Relaxed structures: amorphous Ga7Se93

A learned potential made each cell by melting and quenching, and DFT then relaxed it at 0 K.

A cell of the glass, with its volume free (Ga8Se96), relaxed in r2SCAN+rVV10:
104
Lattice="14.6266 0 0 0 14.6266 0 0 0 14.6266" pbc="T T T"
Se 4.182 2.184 0.006
Se 5.696 13.448 0.015
Se 8.102 4.241 0.084
Se 12.944 6.534 0.48
Se 7.51 12.049 0.529
Se 4.313 10.64 0.634
Se 13.003 13.78 0.946
Se 10.085 9.917 1.21
Se 0.285 7.277 1.429
Se 3.864 8.38 1.446
Se 0.326 9.688 1.408
Ga 8.843 13.792 1.563
Se 0.604 14.187 1.968
Se 11.039 2.086 2.171
Se 7.414 0.909 2.329
Se 4.167 2.679 2.316
Se 0.105 3.598 2.266
Se 11.609 5.919 2.455
Se 4.858 4.948 2.61
Se 5.642 8.211 2.861
Se 13.504 10.611 2.968
Ga 11.975 14.556 2.971
Ga 12.575 3.665 3.247
Se 8.868 9.339 3.186
Se 2.281 12.446 3.304
Se 10.296 12.833 3.271
Se 4.229 13.908 3.359
Ga 9.003 2.183 3.557
Se 8.587 4.513 3.955
Se 12.925 7.094 4.092
Se 1.13 4.557 4.15
Se 6.277 4.585 4.429
Se 1.683 8.45 4.41
Se 4.893 9.334 4.91
Se 10.428 9.648 4.916
Ga 0.215 10.298 4.948
Se 13.307 14.596 4.875
Se 7.16 12.423 4.994
Se 2.137 2.685 5.09
Se 4.225 0.304 5.425
Ga 9.267 13.422 5.447
Se 1.573 12.327 5.502
Se 12.18 3.855 5.559
Se 11.185 7.53 5.58
Se 9.443 1.193 5.762
Se 6.992 9.416 5.904
Ga 11.881 1.533 5.994
Se 2.105 7.728 6.59
Ga 5.904 13.578 6.594
Se 0.713 1.798 6.759
Se 7.25 7.199 6.8
Se 13.477 9.966 6.902
Se 6.603 2.463 7.208
Se 10.632 12.349 7.172
Se 3.976 4.991 7.29
Se 3.2 9.599 7.592
Se 0.81 5.277 7.873
Se 4.467 2.784 8.136
Se 4.322 12.417 8.092
Se 12.387 1.003 8.313
Se 9.919 4.172 8.294
Se 0.034 11.47 8.272
Se 7.243 14.624 8.319
Se 13.134 5.739 8.411
Se 7.591 4.219 8.539
Se 1.306 3.108 8.643
Se 10.813 13.961 8.848
Se 4.356 6.35 9.1
Se 7.544 7.566 9.097
Se 7.853 12.365 9.053
Se 9.879 7.553 9.318
Se 1.651 10.104 9.299
Se 13.184 7.743 9.536
Se 5.777 11.461 9.615
Se 1.092 14.6 10.073
Se 10.89 3.267 10.202
Se 10.369 9.68 10.342
Se 2.348 6.383 10.508
Se 14.584 1.826 10.993
Se 4.716 0.514 11.452
Se 2.718 13.715 11.474
Se 8.461 10.114 11.601
Se 7.427 2.676 11.734
Se 6.035 4.611 11.717
Se 10.837 5.141 11.737
Se 13.55 7.309 11.888
Se 4.361 9.202 11.902
Se 12.159 12.26 11.881
Se 6.103 13.497 12.248
Se 0.037 9.343 12.284
Se 3.615 7.001 12.371
Se 13.274 0.99 12.803
Se 8.08 8.292 13.084
Se 10.164 12.485 13.058
Se 3.07 10.57 13.315
Se 13.358 10.86 13.48
Se 11.037 3.829 13.654
Se 13.304 3.094 13.851
Se 7.438 2.059 14.02
Se 6.156 5.267 14.021
Se 1.963 1.719 14.078
Se 10.043 8.116 14.324
Se 10.553 14.436 14.449
Se 1.753 14.044 14.525

A cell of the glass, with its volume free (Ga6Se92), relaxed in r2SCAN+rVV10:
98
Lattice="14.4352 0 0 0 14.4352 0 0 0 14.4352" pbc="T T T"
Se 8.549 6.243 0.013
Se 0.371 10.86 0.494
Se 6.015 1.653 0.727
Se 12.525 4.518 0.77
Se 2.325 12.127 0.906
Se 9.67 12.763 1.064
Se 13.163 12.439 1.232
Se 3.771 1.683 1.322
Se 12.875 8.348 1.318
Se 3.818 10.361 1.257
Se 7.362 12.743 1.588
Se 0.398 1.067 1.688
Se 6.234 8.009 1.845
Se 11.41 1.82 1.965
Se 14.385 4.813 2.129
Se 5.148 6.218 2.739
Se 10.798 14.044 2.691
Se 14.201 13.676 3.032
Se 9.295 9.517 3.058
Se 10.501 6.034 3.211
Se 2.855 7.224 3.163
Se 14.025 7.863 3.328
Ga 14.433 2.768 3.417
Se 3.527 9.489 3.457
Se 6.776 3.332 3.745
Se 7.056 9.295 3.689
Se 12.505 11.186 3.998
Se 0.078 10.073 4.135
Se 12.172 2.308 4.187
Se 7.96 1.37 4.344
Se 10.552 8.091 4.377
Se 2.889 13.261 4.402
Se 1.914 3.297 4.712
Se 9.919 4.624 4.981
Se 7.641 4.861 5.341
Se 1.396 0.145 5.623
Se 4.946 13.409 5.578
Ga 3.009 6.883 5.691
Se 9.979 12.634 6.002
Se 8.031 11.342 6.162
Se 11.685 11.077 6.29
Se 4.557 5.149 6.453
Se 0.781 6.562 6.54
Se 4.102 8.86 6.489
Se 7.361 1.124 6.569
Ga 0.818 4.069 6.71
Se 12.96 3.258 6.878
Se 0.582 12.758 7.026
Se 9.018 2.421 7.699
Se 4.365 12.712 7.735
Se 13.025 13.632 7.816
Se 11.787 5.056 7.898
Ga 5.014 7.149 7.885
Se 1.924 9.819 8.386
Se 3.249 0.249 8.494
Se 7.282 7.469 8.496
Se 7.75 11.215 8.475
Ga 3.716 4.35 8.679
Se 1.664 3.259 8.766
Ga 1.421 7.492 8.754
Se 10.023 0.887 9.146
Se 13.65 0.981 9.266
Se 9.395 9.707 9.282
Se 5.611 2.994 9.378
Se 11.311 11.049 9.391
Se 7.737 5.487 9.651
Se 3.495 6.587 9.754
Se 12.88 5.363 9.953
Se 13.782 7.523 9.962
Se 4.43 1.153 10.278
Se 0.784 10.637 10.321
Se 8.214 0.365 10.614
Se 0.65 0.021 10.851
Se 5.819 9.912 11.063
Se 10.928 12.54 11.183
Se 2.545 11.822 11.326
Se 6.319 5.419 11.568
Se 10.514 7.514 11.682
Se 7.822 2.325 11.763
Se 12.086 2.755 11.948
Se 7.409 11.314 12.091
Se 3.886 10.193 12.375
Se 3.411 3.59 12.536
Se 12.79 11.882 12.496
Se 13.869 13.968 12.805
Se 10.103 5.47 12.915
Se 6.973 7.194 12.914
Se 1.338 8.363 13.016
Se 11.003 1.016 13.155
Se 10.602 9.253 13.165
Se 13.736 3.542 13.348
Se 2.658 1.703 13.642
Se 9.07 2.124 13.837
Se 8.435 10.077 13.802
Se 13.907 7.29 13.888
Se 3.152 7.14 14.092
Se 2.381 5.006 14.256
Se 6.331 13.909 14.299

A cell of the glass, with its volume free (Ga8Se95), relaxed in r2SCAN+rVV10:
103
Lattice="14.4928 0 0 0 14.4928 0 0 0 14.4928" pbc="T T T"
Se 9.103 8.164 0.01
Se 2.644 8.126 0.149
Se 8.76 0.803 0.239
Se 13.283 9.58 0.325
Se 6.452 0.408 0.475
Se 7.687 3.773 0.576
Se 1.421 11.581 0.604
Se 0.004 5.386 0.808
Se 2.752 2.349 0.949
Se 9.513 11.763 0.864
Se 3.59 12.58 1.155
Ga 0.926 9.189 1.36
Se 9.178 5.135 1.819
Se 0.268 13.192 1.943
Se 5.79 3.904 1.965
Se 8.042 7.151 1.966
Se 11.914 2.97 2.09
Se 5.973 9.724 2.592
Se 11.739 6.894 2.662
Ga 1.11 6.031 2.833
Se 3.442 5.692 3.104
Se 13.241 1.426 3.218
Se 2.5 1.79 3.312
Se 4.547 0.715 3.48
Se 0.835 8.391 3.618
Ga 12.151 4.786 3.724
Se 12.19 10.631 3.68
Se 7.699 10.804 3.723
Se 6.108 2.504 3.81
Se 7.299 13.112 3.772
Se 0.5 12.072 3.991
Se 11.792 14.224 4.032
Ga 12.914 8.363 4.099
Se 4.6 8.69 4.347
Se 14.478 4.607 4.541
Se 2.799 12.44 4.539
Se 9.021 7.978 5.1
Ga 3.399 5.315 5.439
Se 10.575 10.964 5.378
Se 10.315 0.772 5.462
Se 10.716 4.315 5.553
Se 6.376 13.138 6.034
Se 5.822 5.582 6.05
Se 4.93 10.114 6.143
Se 3.04 3.062 6.321
Ga 10.581 6.54 6.275
Se 12.774 7.747 6.456
Ga 0.039 6.005 6.56
Se 2.422 13.534 6.623
Se 6.123 0.871 6.675
Se 13.579 1.93 6.847
Se 2.235 6.898 6.815
Se 1.241 10.025 6.925
Se 11.324 12.444 7.022
Se 8.522 9.259 7.056
Se 0.593 12.247 7.386
Se 11.433 1.202 7.56
Se 6.296 8.866 7.62
Se 8.15 1.614 7.671
Se 5.807 4.755 8.174
Se 0.196 0.731 8.508
Se 3.659 3.718 8.467
Se 12.147 10.696 8.499
Se 13.891 4.664 8.574
Se 9.748 6.512 8.561
Se 4.643 12.637 8.807
Se 10.37 4.262 8.861
Se 0.649 9.043 8.982
Se 8.402 12.669 9.17
Se 4.315 0.389 9.429
Se 8.454 0.462 9.716
Se 1.199 2.194 10.131
Se 13.972 6.264 10.294
Se 6.427 12.016 10.264
Se 2.52 8.957 10.355
Se 8.674 9.409 10.524
Se 12.777 11.721 10.454
Se 7.266 7.574 10.626
Se 8.947 3.83 10.692
Se 2.407 0.372 10.947
Se 1.442 5.717 11.503
Se 11.95 1.017 11.647
Se 10.758 8.821 11.631
Se 4.364 3.826 11.659
Se 6.256 2.487 11.916
Se 1.885 10.587 11.951
Se 12.715 3.185 12.095
Se 11.131 11.066 12.074
Se 3.779 11.976 12.089
Se 5.587 8.281 12.175
Se 9.69 5.38 12.263
Se 5.721 0.356 12.75
Se 13.746 8.498 12.79
Se 0.508 0.116 13.488
Se 11.207 4.129 13.62
Se 4.056 5.165 13.588
Ga 0.88 6.855 13.626
Se 9.516 13.368 13.633
Se 12.675 14.311 13.561
Se 5.915 6.574 13.751
Se 4.809 11.325 14.111
Se 8.035 10.2 14.321
Se 0.72 2.381 14.41

A cell of the glass, with its volume free (Ga6Se92), relaxed in r2SCAN+rVV10:
98
Lattice="14.4699 0 0 0 14.4699 0 0 0 14.4699" pbc="T T T"
Se 9.16 9.62 0.288
Se 2.856 4.347 0.699
Se 3.367 0.579 0.809
Se 0.932 5.677 0.753
Se 11.146 6.209 1.044
Se 1 1.233 1.072
Se 3.354 11.593 1.079
Se 4.752 5.647 1.439
Se 7.24 8.926 1.436
Se 9.976 11.507 1.492
Se 3.726 9.289 1.559
Se 10.006 0.227 1.784
Se 9.036 5.561 1.796
Se 7.682 0.386 2.179
Se 10.841 2.377 2.164
Se 14.092 4.237 2.215
Se 0.187 10.992 2.17
Se 13.36 12.932 2.493
Se 12.612 5.888 2.899
Se 4.006 0.257 2.999
Se 8.212 7.416 2.986
Se 0.325 0.223 3.057
Se 11.834 8.957 3.278
Se 4.711 9.307 3.747
Se 10.272 10.673 3.668
Se 4.61 2.392 3.834
Se 2.368 3.218 3.914
Se 13.912 9.736 4.004
Se 7.37 11.949 4.341
Se 11.685 2.006 4.351
Se 2.863 5.828 4.45
Se 2.671 8.58 4.683
Se 5.054 5.499 5.124
Se 8.456 4.728 5.39
Se 9.777 1.305 5.493
Se 6.696 13.902 5.479
Se 1.203 2.278 5.726
Se 10.161 6.285 5.718
Se 4.424 13.264 5.824
Se 7.076 10.245 5.906
Se 0.41 13.563 6.746
Se 9.273 9.827 6.835
Se 12.764 0.101 6.868
Se 8.99 3.029 6.907
Se 2.692 9.309 6.925
Se 13.075 8.749 7.072
Se 4.953 4.358 7.198
Se 9.228 7.616 7.465
Se 1.476 6.039 7.642
Ga 0.88 3.677 7.687
Se 4.627 8.336 7.821
Se 12.579 10.916 7.816
Se 4.071 13.862 8.005
Se 13.005 3.616 8.125
Ga 3.835 6.134 8.34
Se 0.099 11.963 8.468
Se 8.958 12.905 8.521
Se 12.807 1.395 8.838
Se 12.549 7.367 8.901
Se 9.265 0.584 9.33
Se 6.863 0.945 9.281
Se 2.484 2.633 9.299
Se 4.926 12.053 9.296
Ga 0.284 6.868 9.636
Se 6.894 8.023 9.907
Se 6.492 3.073 10.034
Se 1.593 8.885 10.169
Se 8.259 11.778 10.507
Se 11.071 4.972 10.553
Se 9.682 9.952 10.646
Se 2.933 11.993 10.602
Se 4.17 5.746 10.743
Se 1.535 1.063 11.044
Ga 2.224 4.351 11.12
Se 7.736 6.25 11.232
Se 11.786 10.788 11.303
Ga 3.54 8.025 11.449
Se 5.616 9.266 11.447
Se 0.201 5.411 11.491
Se 9.983 6.679 11.797
Se 0.316 11.498 11.896
Se 3.246 13.959 11.86
Se 10.99 14.351 12.032
Se 11.906 3.558 12.219
Se 5.848 2.692 12.315
Ga 0.694 9.142 12.541
Se 10.25 1.979 12.79
Se 2.243 2.564 12.795
Se 13.133 8.067 13.216
Se 0.067 13.386 13.34
Se 2.552 8.105 13.617
Se 12.035 10.128 13.556
Se 4.708 11.813 13.625
Se 7.233 3.936 13.713
Se 12.271 13.598 13.905
Se 6.007 5.963 13.992
Se 6.926 12.364 14.112
Se 6.906 0.239 14.439

A cell of the glass, with its volume free (Ga8Se95), relaxed in r2SCAN+rVV10:
103
Lattice="14.6566 0 0 0 14.6566 0 0 0 14.6566" pbc="T T T"
Se 3.797 4.482 0.024
Se 0.073 0.46 0.119
Se 11.02 2.446 0.085
Se 12.67 12.344 0.127
Se 3.453 7.635 0.244
Se 7.609 4.788 0.284
Se 8.481 12.525 0.322
Se 1.636 13.352 0.498
Se 12.55 5.433 0.94
Se 7.792 10.35 0.881
Se 0.77 9.926 1.233
Se 2.545 3.141 1.322
Se 5.882 1.566 1.37
Se 4.626 11.724 1.53
Se 5.418 8.055 1.615
Se 10.935 8.559 1.564
Se 9.612 2.753 1.921
Se 10.585 6.283 2.015
Se 11.48 11.799 2.063
Se 13.449 3.802 2.305
Se 6.012 13.131 2.795
Se 1.266 8.635 3.035
Se 4.695 9.769 2.955
Se 14.247 0.726 3.52
Se 10.922 1.838 3.725
Se 1.318 13.873 3.747
Se 5.424 4.568 3.783
Se 0.415 4.752 3.757
Se 12.937 11.126 3.808
Se 3.229 0.683 3.895
Se 12.822 8.762 4.08
Se 9.145 13.051 4.079
Se 6.672 2.684 4.377
Se 6.983 6.223 4.404
Se 4.704 13.732 4.677
Se 2.203 10.082 4.756
Se 9.504 0.546 5.038
Se 9.249 9.29 5.108
Se 6.357 10.879 5.632
Se 13.588 1.443 5.699
Se 11.261 8.326 5.789
Ga 9.747 11.539 5.831
Ga 14.519 3.686 5.861
Se 0.5 10.732 6.154
Se 0.885 7.092 6.323
Ga 7.008 5.431 6.646
Se 6.777 3.004 6.742
Se 5.616 8.933 6.695
Se 2.178 3.616 6.776
Se 1.849 0.249 7.349
Se 11.594 11.916 7.276
Se 9.738 2.805 7.395
Se 13.113 4.807 7.449
Se 7.727 11.668 7.449
Se 7.12 13.998 7.423
Ga 2.631 5.904 7.532
Se 0.116 8.822 7.644
Se 3.72 9.836 7.833
Se 3.412 13.25 7.786
Se 14.407 13.782 7.825
Se 8.746 6.537 7.891
Se 4.99 6.186 7.961
Se 12.007 2.867 8.292
Se 10.976 10.208 8.75
Ga 9.229 4.488 9.002
Ga 1.962 3.343 9.237
Se 0.209 12.367 9.587
Se 6.578 14.37 9.603
Se 4.061 2.477 9.803
Ga 5.019 4.644 9.911
Se 1.816 5.788 9.904
Se 4.26 13.564 9.931
Se 10.382 0.333 10.015
Se 3.782 9.345 10.09
Se 0.048 2.34 10.244
Se 7.542 8.063 10.204
Se 9.58 11.34 10.305
Se 11.128 4.282 10.476
Se 7.303 4.035 10.589
Se 13.333 7.13 10.865
Se 11.063 13.015 11.042
Se 1.374 0.634 11.239
Se 11.151 7.84 11.194
Se 5.28 10.794 11.225
Se 3.657 5.991 11.394
Se 14.301 13.716 11.46
Ga 7.872 6.153 11.591
Se 9.067 1.254 11.81
Se 6.72 9.194 12.188
Se 10.257 5.856 12.261
Se 14.489 10.176 12.406
Se 14.496 7.866 12.782
Se 7.49 12.605 12.824
Se 6.266 14.603 12.761
Se 12.317 10.748 13.076
Se 2.715 13.029 13.086
Se 6.58 6.44 13.602
Se 10.255 0.473 13.657
Se 1.414 2.183 14.041
Se 4.429 14.4 14.205
Se 6.011 3.069 14.367
Se 9.422 9.053 14.449
Se 2.741 9.738 14.388

A cell of the glass, with its volume free (Ga6Se92), relaxed in r2SCAN+rVV10:
98
Lattice="14.4295 0 0 0 14.4295 0 0 0 14.4295" pbc="T T T"
Se 5.692 14.021 0.046
Se 4.936 6.671 0.321
Se 9.826 5.696 0.44
Se 8.313 11.436 0.443
Ga 6.734 1.785 0.534
Se 13.185 9.411 0.524
Ga 3.654 0.735 0.932
Se 1.037 3.084 0.903
Se 4.642 2.977 0.969
Se 4.101 8.727 1.125
Se 14.038 5.964 1.267
Se 0.496 8.123 1.449
Se 9.824 7.805 1.474
Se 7.53 8.177 1.533
Ga 6.789 12.665 1.819
Se 11.79 2.025 1.871
Se 10.099 11.263 1.947
Se 10.888 13.509 1.935
Se 0.546 11.65 2.297
Se 8.119 1.824 2.477
Se 13.552 0.741 2.763
Se 3.524 13.645 2.817
Se 12.434 5.626 2.926
Se 0.75 2.421 3.14
Se 6.764 6.459 3.124
Se 2.992 5.14 3.207
Se 5.523 11.224 3.278
Se 13.037 11.273 3.56
Se 7.482 14.257 3.616
Se 1.481 13.267 3.846
Ga 9.943 13.932 4.097
Se 7.325 10.004 4.176
Se 8.712 5.882 4.271
Se 5.135 2.198 4.514
Se 1.971 6.743 4.542
Se 3.468 8.59 4.483
Se 13.167 9.134 4.56
Se 4.581 4.38 4.912
Se 13.621 4.864 4.853
Se 10.522 1.617 5.108
Se 9.465 7.761 5.408
Se 10.251 12.046 5.546
Se 3.56 0.881 5.81
Se 7.989 11.555 5.875
Se 0.389 9.348 6.191
Se 14.026 1.187 6.516
Se 12.835 6.291 6.528
Se 4.602 8.553 6.543
Se 8.089 3.249 6.594
Se 11.815 0.622 6.838
Se 1.885 3.807 6.935
Se 11.044 4.717 6.949
Se 6.647 5.008 7.247
Se 4.308 12.11 7.206
Se 6.927 1.412 7.454
Se 8.273 7.804 7.527
Se 3.452 2.207 7.704
Se 14.325 3.111 7.92
Se 3.39 10.029 7.884
Se 14.153 12.427 7.964
Se 9.536 9.706 8.122
Se 13.66 10.134 8.074
Se 10.191 5.21 9.017
Se 8.824 13.254 8.967
Se 5.082 13.061 9.226
Se 8.164 0.991 9.433
Se 1.574 12.734 9.384
Se 0.823 6.916 9.497
Se 6.655 4.781 9.684
Se 6.318 8.46 9.95
Se 5.075 6.448 10
Se 7.028 12.028 9.967
Se 10.578 8.904 10.142
Se 1.815 4.974 10.245
Se 11.331 3.793 10.571
Se 14.257 1.083 10.914
Se 1.9 8.434 11.039
Se 11.874 12.033 11.194
Se 3.859 2.251 11.388
Se 0.516 13.327 11.413
Se 0.136 9.882 11.471
Se 9.924 10.635 11.523
Se 12.054 5.548 11.946
Ga 1.606 2.142 12.059
Se 6.879 8.835 12.204
Se 0.748 4.455 12.321
Se 9.978 6.403 12.626
Se 6.704 4.699 12.786
Se 13.024 8.651 12.756
Se 5.612 10.704 12.828
Se 10.731 0.603 13.009
Ga 4.478 3.804 13.061
Se 8.007 2.775 13.198
Se 11.881 12.95 13.31
Se 3.141 5.84 13.415
Se 3.54 9.886 13.6
Se 12.27 2.048 13.97
Se 1.44 0.95 14.304
